Relaxed structures from a DFT study of an As dangling bond (backed by two Ga and one As) near the interface of Al2O3 on As-terminated GaAs(001)

They can include metastable forms and reference structures, such as a clean host or a free molecule. Learned potentials proposed many of the starting structures, and made any amorphous part.

A periodic cell (Al56As56ClGa48H3O78, charge +2), relaxed in r2SCAN:
242
Lattice="11.3358 0 0 0 11.3358 0 -0.0883 -0.3394 31.3893" pbc="T T T"
As 10.111 3.992 0.213
As 3.511 3.569 0.264
As 1.097 6.552 0.319
As 0.802 0.349 0.396
H 11.255 5.244 0.425
As 7.469 7.292 0.385
As 10.219 9.997 0.607
As 4.77 10.119 0.776
As 6.289 0.607 1.405
Ga 8.437 5.36 1.581
Ga 11.239 2.422 1.715
Ga 2.631 5.277 1.747
Ga 5.18 2.772 1.805
Ga 11.289 8.046 1.833
Ga 5.804 8.141 1.923
Ga 2.664 10.956 1.92
Ga 8.515 10.834 2.293
As 6.99 3.922 3.062
As 4.166 6.713 3.117
As 1.315 3.807 3.241
As 9.815 6.653 3.222
As 4.054 1.095 3.344
As 1.369 9.433 3.3
As 9.883 1.154 3.351
As 7.065 9.407 3.571
Ga 11.239 5.239 4.638
Ga 5.596 5.318 4.564
Ga 8.357 2.55 4.651
Ga 2.803 8.038 4.681
Ga 11.303 10.943 4.683
Ga 5.564 10.972 4.748
Ga 2.694 2.51 4.79
Ga 8.518 7.974 4.835
As 1.331 1.017 6.14
As 7.008 1.08 6.077
As 4.206 3.925 6.064
As 9.806 3.891 6.093
As 1.349 6.646 6.06
As 6.981 6.627 6.131
As 4.153 9.514 6.102
As 9.898 9.528 6.111
Ga 11.223 2.446 7.506
Ga 5.591 2.491 7.495
Ga 2.771 5.289 7.516
Ga 5.599 8.12 7.509
Ga 11.312 8.097 7.495
Ga 2.761 10.941 7.543
Ga 8.441 10.962 7.485
Ga 8.413 5.261 7.558
As 9.838 1.029 8.926
As 4.199 1.054 8.899
As 1.341 3.854 8.898
As 7.002 3.853 8.946
As 4.18 6.718 8.92
As 9.859 6.709 8.898
As 1.357 9.503 8.927
As 7.027 9.543 8.895
Ga 8.425 2.442 10.349
Ga 2.772 2.457 10.326
Ga 5.606 5.315 10.331
Ga 11.26 5.28 10.316
Ga 8.446 8.121 10.315
Ga 11.261 10.919 10.319
Ga 5.634 10.99 10.314
Ga 2.775 8.122 10.359
As 1.362 0.996 11.691
As 4.193 3.908 11.718
As 9.809 3.904 11.735
As 1.352 6.67 11.734
As 7.05 6.704 11.743
As 9.833 9.526 11.748
As 4.214 9.575 11.703
As 7.048 1.032 11.775
Ga 11.235 2.416 13.028
Ga 5.658 2.542 13.119
Ga 11.227 8.059 13.122
Ga 5.65 8.181 13.09
Ga 2.818 10.981 13.148
Ga 2.773 5.284 13.181
Ga 8.461 10.944 13.222
Ga 8.412 5.296 13.25
As 1.33 3.744 14.441
As 1.371 9.46 14.445
As 9.911 1.064 14.547
As 4.229 1.172 14.486
As 4.258 6.788 14.507
As 6.995 9.526 14.613
As 7.004 3.868 14.691
As 9.88 6.693 14.657
Ga 11.204 5.016 15.913
Ga 2.808 8.162 15.933
Ga 0.133 10.991 15.865
Ga 5.63 11.121 15.905
Ga 2.777 2.486 15.994
Ga 5.456 5.291 16.031
Ga 8.516 2.425 16.082
Ga 8.462 8.165 16.087
As 1.89 6.051 17.014
As 9.732 9.936 17.108
As 3.687 10.187 17.154
As 1.837 0.602 17.39
As 3.67 4.331 17.443
As 7.062 0.975 17.517
As 10.112 3.567 17.502
As 7.024 6.67 17.497
H 5.997 2.069 17.736
H 1.393 6.281 18.427
Al 8.701 5.216 18.571
Al 10.059 9.858 19.426
Al 4.268 10.274 19.497
O 9.749 6.133 19.649
Al 6.415 7.412 19.719
O 10.93 8.344 19.945
O 5.095 8.749 20.01
O 5.338 0.305 20.073
O 8.197 4.362 20.134
O 8.434 10.158 20.092
O 2.751 2.008 20.222
O 2.268 7.521 20.201
O 2.6 10.336 20.158
Al 7.287 0.137 20.293
Al 1.502 0.592 20.381
O 5.497 3.265 20.392
O 5.154 6.273 20.438
Al 1.225 9.092 20.371
O 0.085 10.673 20.383
O 8.267 1.62 20.536
Al 4.463 1.812 20.549
O 0.282 1.983 20.578
O 0.375 4.656 20.577
Al 1.567 5.94 20.74
Al 3.967 7.567 20.696
Al 7.26 3.089 20.795
O 2.864 4.712 20.763
O 7.77 7.768 20.776
Al 1.559 3.296 20.887
Al 9.909 4.777 20.888
Al 9.617 7.437 20.886
Al 4.611 4.713 21.107
Al 10.005 1.682 21.256
Al 7.896 9.245 21.864
O 9.717 3.291 22.035
O 9.764 6.078 22.133
O 9.634 8.921 22.126
O 1.099 9.079 22.147
O 7.232 10.931 22.108
O 1.804 0.635 22.243
O 4.421 1.717 22.32
O 3.791 7.728 22.432
Al 10.965 10.138 22.363
O 10.166 0.418 22.466
O 1.347 6.396 22.465
O 7.03 2.934 22.572
O 1.526 3.477 22.831
O 4.86 4.538 22.826
O 4.172 10.256 22.929
Al 3.431 0.402 22.991
Al 2.095 7.932 23.002
O 6.706 8.539 23.164
Al 4.962 8.822 23.258
Al 5.466 2.633 23.42
Al 8.593 3.087 23.389
Al 1.387 1.835 23.503
Al 1.342 5.083 23.647
Al 7.535 0.246 23.741
Al 9.559 5.97 23.852
O 8.665 1.572 24.205
O 11.242 10.357 24.161
O 6.033 0.966 24.343
O 8.525 4.541 24.339
Al 10.086 0.438 24.471
O 2.76 1.158 24.461
O -0.01 1.874 24.515
O 8.781 7.414 24.45
O 8.683 10.436 24.549
Al 4.624 5.08 24.555
O 11.127 5.398 24.601
O 2.784 5.633 24.55
O 2.075 8.487 24.667
Al 6.754 7.693 24.819
O 4.987 3.349 24.932
O 4.944 8.262 24.935
O 6.3 5.96 24.992
Al 9.134 8.913 25.338
Al 0.797 9.542 25.382
Al 7.524 4.929 25.794
Al 3.502 9.029 25.799
O 4.264 10.624 25.925
Al 5.621 0.396 25.972
Al 2.874 0.568 26.143
Al 0.038 2.045 26.275
Al 2.751 6.075 26.328
O 7.6 8.52 26.278
O 10.747 8.778 26.29
O 10.406 0.56 26.406
Al 10.844 5.167 26.411
O 1.934 10.37 26.376
O 4.151 5.06 26.472
O 9.014 5.634 26.601
Al 4.75 3.413 26.702
O 4.458 1.546 26.813
O 1.73 1.9 26.787
O 6.97 0.079 26.928
O 10.662 3.505 26.917
O 6.588 3.896 26.937
O 1.151 5.662 26.927
O 3.19 7.707 26.97
Al 7.747 8.403 28.008
Al 11.136 8.691 28.107
Al 10.438 0.33 28.154
O 3.732 3.17 28.419
Al 8.86 5.656 28.379
Al 1.77 2.393 28.531
O 7.456 6.733 28.532
Al 6.97 0.183 28.646
O 0.255 10.351 28.635
Al 4.457 1.416 28.714
O 11.212 1.805 28.724
Al 6.841 3.607 28.69
O 10.574 5.522 28.656
O 1.064 7.633 28.7
O 9.441 8.586 28.651
Al 1.071 5.76 28.844
Al 2.993 7.731 28.766
O 8.903 -0.045 28.852
O 6.211 2 28.902
Al 10.582 3.559 28.896
O 8.545 3.992 28.891
O 5.174 -0.195 29.046
O 2.67 0.91 29.066
O 1.081 3.925 29.097
O 2.918 5.924 29.105
O 7.128 9.541 29.235
O 4.875 7.806 29.309
O 5.676 4.863 29.397
O 2.989 9.451 29.386
Al 1.786 10.756 29.54
Al 3.912 4.506 29.621
Al 4.819 9.57 29.742
Al 6.118 6.571 29.754
Al 8.829 9.828 29.904
Cl 7.662 0.679 31.031

A periodic cell (Al56As56ClGa48H3O78, charge -4), relaxed in HSE06:
242
Lattice="11.3358 0 0 0 11.3358 0 -0.0883 -0.3394 31.3893" pbc="T T T"
As 1.692 6.905 0.004
As 10.123 3.971 0.235
H 11.241 5.003 0.224
As 7.665 7.553 0.185
As 0.972 0.56 0.278
As 3.842 3.467 0.315
As 6.706 0.443 0.456
As 10.509 10.132 0.613
As 4.848 10.191 0.662
Ga 2.846 5.339 1.498
Ga 5.637 2.491 1.62
Ga 8.689 5.49 1.576
Ga 0.334 8.12 1.603
Ga 0.042 2.413 1.714
Ga 5.929 8.324 1.817
Ga 2.829 11.135 1.813
Ga 8.545 11.023 1.958
As 7.174 3.984 2.967
As 4.371 6.759 2.995
As 1.478 3.931 3.097
As 10.089 6.839 3.101
As 1.578 9.552 3.21
As 4.293 1.178 3.254
As 9.957 1.171 3.277
As 7.249 9.582 3.418
Ga 0.085 5.328 4.532
Ga 5.76 5.361 4.465
Ga 2.879 2.602 4.614
Ga 8.54 2.641 4.58
Ga 3.022 8.134 4.56
Ga 0.104 11.005 4.582
Ga 8.687 8.122 4.685
Ga 5.725 11.062 4.651
As 1.503 1.106 6.028
As 7.168 1.162 6.028
As 4.356 3.99 6.003
As 10.001 3.972 6.036
As 1.541 6.737 5.977
As 7.178 6.709 6.016
As 4.357 9.577 6.05
As 10.057 9.606 6.065
Ga 5.737 2.548 7.446
Ga 0.148 8.16 7.434
Ga 8.595 11.041 7.448
Ga 0.07 2.507 7.452
Ga 8.581 5.336 7.484
Ga 2.932 5.359 7.462
Ga 5.786 8.162 7.46
Ga 2.923 11.006 7.451
As 4.348 1.097 8.867
As 10.002 1.096 8.909
As 1.506 3.918 8.882
As 7.163 3.916 8.901
As 4.351 6.764 8.907
As 10.032 6.766 8.86
As 1.528 9.572 8.882
As 7.196 9.597 8.885
Ga 2.918 2.481 10.318
Ga 0.074 5.336 10.314
Ga 5.76 5.329 10.338
Ga 2.929 8.176 10.349
Ga 8.629 8.169 10.314
Ga 0.098 10.972 10.307
Ga 5.773 11.029 10.318
Ga 8.559 2.499 10.35
As 1.507 1.042 11.727
As 4.353 3.883 11.741
As 9.96 3.95 11.744
As 7.214 6.738 11.733
As 4.34 9.631 11.737
As 7.184 1.068 11.802
As 1.501 6.725 11.752
As 10.037 9.562 11.757
Ga 0.024 2.456 13.089
Ga 5.809 8.212 13.096
Ga 5.732 2.476 13.248
Ga 2.912 5.273 13.171
Ga 0.091 8.125 13.221
Ga 2.932 11.013 13.246
Ga 8.653 10.982 13.229
Ga 8.554 5.324 13.282
As 1.474 3.775 14.5
As 4.395 6.767 14.451
As 10.079 1.073 14.617
As 1.511 9.543 14.628
As 7.189 9.56 14.582
As 4.277 1.142 14.708
As 7.131 3.875 14.724
As 10.005 6.737 14.707
Ga -0.002 5.054 15.96
Ga 5.587 5.331 16.044
Ga 3.068 8.178 15.959
Ga 5.742 10.979 16.01
Ga 8.642 2.424 16.14
Ga 0.278 11.057 16.147
Ga 8.591 8.213 16.155
Ga 2.737 2.478 16.251
As 2.042 6.107 17.01
As 9.628 10.152 17.168
As 4.76 9.209 17.331
As 10.24 3.589 17.548
As 3.795 4.408 17.487
As 7.15 6.636 17.545
As 7.103 1.014 17.574
As 1.829 0.74 17.69
H 6.002 2.099 17.713
H 1.63 6.443 18.42
Al 8.773 5.179 18.586
Al 4.16 10.258 19.396
Al 10.009 9.853 19.451
O 9.751 6.092 19.733
Al 6.307 7.493 19.684
O 10.872 8.34 19.991
O 5.224 0.31 20.064
O 8.191 4.312 20.132
O 8.364 10.146 20.12
O 2.514 10.274 20.145
Al 7.198 0.129 20.249
Al 1.398 0.633 20.34
O 5.049 8.809 20.28
O 2.674 2.053 20.39
O 5.057 6.295 20.447
O 2.182 7.478 20.369
O 5.409 3.242 20.487
Al 1.156 9.083 20.457
O 0.002 10.662 20.492
O 8.208 1.588 20.58
Al 4.369 1.764 20.635
O 0.184 2.005 20.703
O 7.709 7.749 20.747
Al 7.219 3.063 20.77
O 0.326 4.662 20.791
Al 3.902 7.599 20.816
O 2.778 4.695 20.911
Al 9.547 7.418 20.923
Al 9.854 4.75 20.979
Al 1.515 5.93 21.006
Al 1.474 3.274 21.096
Al 4.522 4.74 21.094
Al 9.916 1.649 21.333
Al 7.815 9.251 21.799
O 9.614 3.25 22.109
O 9.545 8.906 22.138
O 7.101 10.911 22.078
O 9.705 6.068 22.197
O 1.011 9.05 22.24
O 1.699 0.679 22.338
O 4.375 1.666 22.436
Al 10.879 10.12 22.407
O 10.056 0.38 22.535
O 6.955 2.974 22.534
O 3.745 7.691 22.554
O 1.369 6.391 22.729
O 4.736 4.562 22.859
O 3.832 10.177 23.015
O 1.426 3.45 23.053
Al 2.077 8.001 23.139
O 6.622 8.552 23.102
Al 3.3 0.415 23.16
Al 5.34 2.901 23.219
Al 4.901 8.908 23.248
Al 8.471 3.01 23.437
Al 1.177 1.775 23.669
Al 7.303 0.07 23.791
Al 1.345 5.066 23.922
Al 9.517 5.918 23.917
O 8.387 1.465 24.201
O 11.104 10.286 24.236
O 8.475 4.492 24.338
O 8.633 7.367 24.371
O 5.777 0.313 24.513
Al 9.863 0.353 24.494
O 8.57 10.34 24.51
O 2.523 1.051 24.634
O 11.028 1.802 24.597
Al 4.612 4.98 24.732
O 11.054 5.402 24.723
Al 6.718 7.66 24.725
O 2.833 5.474 24.811
O 2.03 8.543 24.831
O 5.278 3.252 24.894
O 4.973 8.292 24.913
O 6.226 5.938 25.005
Al 9.05 8.829 25.282
Al 0.64 9.483 25.488
Al 7.531 4.961 25.783
Al 3.568 8.741 25.877
Al 5.343 0.134 26.174
O 7.493 8.568 26.172
O 10.592 8.582 26.261
O 3.928 10.411 26.302
Al 2.537 0.665 26.407
Al 10.923 2.006 26.388
O 10.028 0.451 26.482
O 8.903 5.806 26.512
O 4.273 4.687 26.587
Al 10.725 5.186 26.558
O 1.457 10.487 26.631
O 1.298 2.043 26.749
Al 5.14 3.15 26.701
O 4.213 1.517 26.765
Al 2.845 5.693 26.752
O 6.846 3.84 26.924
O 10.215 3.51 26.987
O 1.134 5.339 26.953
O 3.32 7.431 27.011
O 6.712 0.209 27.184
Al 7.396 8.473 27.892
Al 10.889 8.16 28.093
Al 10.091 0.024 28.23
O 10.549 6.222 28.225
Al 8.763 6.148 28.287
O 7.069 6.795 28.285
Al 1.644 10.34 28.45
O 2.332 0.63 28.468
Al 1.282 2.347 28.546
O 5.261 2.868 28.539
O 1.156 7.575 28.556
O 11.219 9.97 28.592
Al 4.006 1.482 28.681
O 10.819 1.617 28.69
Al 6.833 3.847 28.739
O 9.092 8.215 28.66
O 2.908 5.609 28.779
Al 0.974 5.65 28.848
Al 6.796 -0.07 28.891
O 2.904 2.919 28.858
Al 2.968 7.543 28.86
Al 10.051 3.364 28.966
O 8.542 4.534 28.964
O 2.978 9.384 29.017
O 6.446 9.447 28.961
O 0.439 3.908 29.085
O 8.651 10.741 29.085
O 4.959 0.092 29.231
Al 4.021 4.189 29.47
O 4.637 7.699 29.544
Cl 7.802 2.008 29.595
O 5.68 4.989 29.553
Al 4.676 9.595 29.629
Al 6.031 6.676 29.765
Al 8.834 9.3 30.215
